Relaxed structures: bilayer CoC2N2S2

The layers stand free in vacuum.

One layer alone (2 C, 1 Co, 2 N and 2 S atoms), relaxed in r2SCAN+rVV10:
7
Lattice="3.6723 0 0 -1.8362 5.2692 0 0 0 25.92" pbc="T T F"
S 1.836 2.441 14.321
C 1.836 4.051 14.632
N 1.836 5.187 14.895
Co 0 1.63 15.884
N 0 3.342 16.874
C 0 4.478 17.137
S 1.836 0.819 17.448
